Relaxed structures: P63/mmc Hf(10-11) on Pm-3m BaSnO3(110)

5 cells of Hf(10-11) on 4 of BaSnO3(110), with [4-51-3] along [1-12]; the film is strained by +3.6% and +1.8% in the plane and −1.8% along its normal. The learned potential PET-MAD placed the film on the substrate, for up to three pairs of terminations. DFT then relaxed up to 6 Å on each side of the interface, with the rest of the substrate held and the rest of the film rigid, and the same atoms of each slab alone.

The interface (Ba28Hf50O84Sn28), relaxed in r2SCAN+rVV10:
190
Lattice="8.2465 5.8312 0 -8.2465 5.8312 0 0 0 44.8" pbc="T T F"
O -6.184 4.471 6.658
O -2.061 4.471 6.658
O 2.063 4.471 6.658
O 6.186 4.47 6.658
Ba -4.122 5.684 7.666
Ba 0.001 5.684 7.666
Ba 4.124 5.684 7.666
Ba 0.001 11.515 7.666
O 0.001 2.621 7.81
O -4.122 8.452 7.81
O 0.001 8.452 7.81
O 4.124 8.452 7.81
Sn -2.06 2.974 7.907
Sn 2.063 2.974 7.907
Sn -2.06 8.805 7.907
Sn 2.063 8.805 7.907
O -6.185 7.136 9.106
O -2.061 7.136 9.106
O 2.062 7.136 9.106
O 6.185 7.136 9.106
O -2.065 4.23 9.478
O 2.058 4.23 9.478
O -2.065 10.061 9.478
O 2.058 10.061 9.478
O -0.001 0.017 10.737
Sn -6.185 5.826 10.741
O -4.124 5.848 10.737
Sn -2.062 5.826 10.741
O -0.001 5.848 10.737
Sn 2.061 5.826 10.741
O 4.123 5.848 10.737
Sn 6.184 5.826 10.741
Ba -0.002 2.889 10.788
Ba -4.126 8.72 10.788
Ba -0.003 8.72 10.788
Ba 4.121 8.72 10.788
O -2.062 1.458 12.21
O 2.062 1.458 12.21
O -6.185 4.373 12.21
O -2.062 4.373 12.21
O 2.062 4.373 12.21
O 6.185 4.373 12.21
O -2.062 7.289 12.21
O 2.062 7.289 12.21
Ba 0 0 13.668
O -4.123 2.916 13.668
Sn -2.062 2.916 13.668
O 0 2.916 13.668
Sn 2.062 2.916 13.668
O 4.123 2.916 13.668
Ba -4.123 5.831 13.668
Ba 0 5.831 13.668
Ba 4.123 5.831 13.668
Sn -2.062 8.747 13.668
O 0 8.747 13.668
Sn 2.062 8.747 13.668
O -2.062 1.458 15.126
O 2.062 1.458 15.126
O -6.185 4.373 15.126
O -2.062 4.373 15.126
O 2.062 4.373 15.126
O 6.185 4.373 15.126
O -2.062 7.289 15.126
O 2.062 7.289 15.126
O 0 0 16.584
Ba -4.123 2.916 16.584
Ba 0 2.916 16.584
Ba 4.123 2.916 16.584
Sn -6.185 5.831 16.584
O -4.123 5.831 16.584
Sn -2.062 5.831 16.584
O 0 5.831 16.584
Sn 2.062 5.831 16.584
O 4.123 5.831 16.584
Sn 6.185 5.831 16.584
Ba 0 8.747 16.584
O -2.062 1.458 18.041
O 2.062 1.458 18.041
O -6.185 4.373 18.041
O -2.062 4.373 18.041
O 2.062 4.373 18.041
O 6.185 4.373 18.041
O -2.062 7.289 18.041
O 2.062 7.289 18.041
Ba 0 0 19.499
O -4.123 2.916 19.499
Sn -2.062 2.916 19.499
O 0 2.916 19.499
Sn 2.062 2.916 19.499
O 4.123 2.916 19.499
Ba -4.123 5.831 19.499
Ba 0 5.831 19.499
Ba 4.123 5.831 19.499
Sn -2.062 8.747 19.499
O 0 8.747 19.499
Sn 2.062 8.747 19.499
O -2.062 1.458 20.957
O 2.062 1.458 20.957
O -6.185 4.373 20.957
O -2.062 4.373 20.957
O 2.062 4.373 20.957
O 6.185 4.373 20.957
O -2.062 7.289 20.957
O 2.062 7.289 20.957
Ba 0.018 2.919 22.333
Ba 4.122 2.933 22.314
Ba -0.019 8.75 22.332
Sn -6.193 5.835 22.417
Sn -2.054 5.835 22.417
O 0.003 5.831 22.414
Sn 2.066 5.83 22.405
O 4.123 5.842 22.448
Sn 6.179 5.83 22.406
O 8.241 5.832 22.415
Ba 4.123 8.745 22.367
O -4.124 5.856 22.495
O 1.955 4.398 23.899
O -1.956 10.229 23.901
O 1.877 1.413 23.98
O -6.164 4.378 23.995
O -2.086 4.378 23.996
O -1.878 7.244 23.979
O 2.112 7.285 23.99
O 6.132 7.285 23.991
O -4.125 8.565 24.873
Ba 0.016 5.804 25.187
Ba -4.126 5.865 25.227
Ba -0.017 11.637 25.189
Ba 4.12 5.765 25.253
Sn 2.167 2.902 25.445
Sn -2.171 8.733 25.443
Sn -2.023 2.897 25.499
Sn 2.016 8.728 25.498
O -4.128 3.064 25.986
O -5.804 5.014 27.415
O -2.461 5.014 27.417
O 0.573 4.865 27.51
O 2.675 6.088 27.471
O 5.552 6.087 27.474
O -0.593 10.696 27.509
Hf -4.133 3.992 28.209
Hf 2.378 3.961 28.241
Hf -2.398 9.791 28.242
Hf -0.935 3.974 28.42
Hf 0.916 9.806 28.42
Hf -1.042 0.773 28.729
Hf 1.021 6.604 28.73
Hf 4.112 6.689 28.8
Hf -5.69 6.649 28.857
Hf -2.575 6.647 28.86
Hf -2.478 2.66 30.7
Hf 0.779 2.669 30.662
Hf -0.798 8.5 30.661
Hf 2.456 8.492 30.699
Hf -4.134 8.563 30.674
Hf -7.428 5.35 31.145
Hf -4.133 5.356 31.104
Hf -0.839 5.35 31.146
Hf 2.422 5.375 31.162
Hf 5.805 5.374 31.162
Hf -0.836 1.348 33.073
Hf -5.784 7.179 33.073
Hf -2.485 7.179 33.073
Hf 0.813 7.179 33.073
Hf 4.112 7.179 33.073
Hf -2.481 4.015 33.511
Hf 0.817 4.015 33.511
Hf 4.116 4.015 33.511
Hf -0.832 9.847 33.511
Hf 2.466 9.847 33.511
Hf -7.432 5.858 35.436
Hf -4.133 5.858 35.436
Hf -0.835 5.858 35.436
Hf 2.464 5.858 35.436
Hf 5.763 5.858 35.436
Hf -0.824 2.661 35.95
Hf 2.474 2.661 35.95
Hf -2.474 8.492 35.95
Hf 0.825 8.492 35.95
Hf 4.124 8.492 35.95
Hf -5.778 4.629 37.727
Hf -2.48 4.629 37.727
Hf 0.819 4.629 37.727
Hf 4.118 4.629 37.727
Hf -0.83 10.46 37.727
Hf 0.822 1.387 38.146
Hf -4.126 7.218 38.146
Hf -0.827 7.218 38.146
Hf 2.471 7.218 38.146
Hf 5.77 7.218 38.146

The strained slab of P63/mmc Hf(10-11) alone (Hf50), relaxed in r2SCAN+rVV10:
50
Lattice="8.2465 5.8312 0 -8.2465 5.8312 0 0 0 23.04" pbc="T T F"
Hf -4.14 4.045 6.647
Hf -0.841 4.045 6.648
Hf 2.457 4.045 6.647
Hf -2.491 9.877 6.647
Hf 0.808 9.877 6.648
Hf -0.842 0.803 7.08
Hf -5.787 6.633 7.08
Hf -2.492 6.634 7.08
Hf 0.809 6.634 7.08
Hf 4.107 6.633 7.08
Hf -2.491 2.737 8.901
Hf 0.807 2.737 8.901
Hf -4.141 8.569 8.901
Hf -0.842 8.568 8.901
Hf 2.456 8.569 8.901
Hf -7.438 5.367 9.364
Hf -4.14 5.367 9.364
Hf -0.841 5.367 9.364
Hf 2.457 5.367 9.364
Hf 5.757 5.367 9.364
Hf -0.842 1.334 11.298
Hf -5.79 7.165 11.298
Hf -2.492 7.165 11.298
Hf 0.807 7.165 11.298
Hf 4.105 7.165 11.298
Hf -2.488 4.001 11.737
Hf 0.811 4.001 11.737
Hf 4.109 4.001 11.737
Hf -0.839 9.832 11.737
Hf 2.46 9.832 11.737
Hf -7.439 5.843 13.661
Hf -4.14 5.843 13.661
Hf -0.841 5.843 13.661
Hf 2.457 5.843 13.661
Hf 5.756 5.843 13.661
Hf -0.831 2.647 14.175
Hf 2.468 2.647 14.175
Hf -2.48 8.478 14.175
Hf 0.818 8.478 14.175
Hf 4.117 8.478 14.175
Hf -5.785 4.615 15.952
Hf -2.486 4.615 15.952
Hf 0.813 4.615 15.952
Hf 4.111 4.615 15.952
Hf -0.837 10.446 15.952
Hf 0.815 1.372 16.372
Hf -4.133 7.204 16.372
Hf -0.834 7.204 16.372
Hf 2.465 7.204 16.372
Hf 5.763 7.204 16.372
